Relaxed crystal structures

Mg2NbN3 (C2/c), relaxed in HSE06:
{"group": "C2/c", "cell": {"a": 5.367, "b": 9.175, "c": 5.326, "beta": 110.39}, "sites": [["Nb", "4e", 0, 0.0842, 0.25], ["Mg", "4e", 0, 0.4156, 0.25], ["Mg", "4e", 0, 0.7461, 0.25], ["N", "4d", 0.25, 0.25, 0.5], ["N", "8f", 0.2706, 0.5753, 0.4952]]}

Mg2NbN3 (Cc), relaxed in HSE06:
{"group": "Cc", "cell": {"a": 5.384, "b": 9.242, "c": 5.358, "beta": 109.83}, "sites": [["Nb", "4a", 0.018, 0.0823, 0.268], ["Mg", "4a", 0.0096, 0.4153, 0.2266], ["Mg", "4a", -0.0025, 0.7454, 0.2266], ["N", "4a", 0.2399, 0.2438, 0.4643], ["N", "4a", 0.2655, 0.5778, 0.4646], ["N", "4a", 0.7305, 0.5754, -0.0245]]}
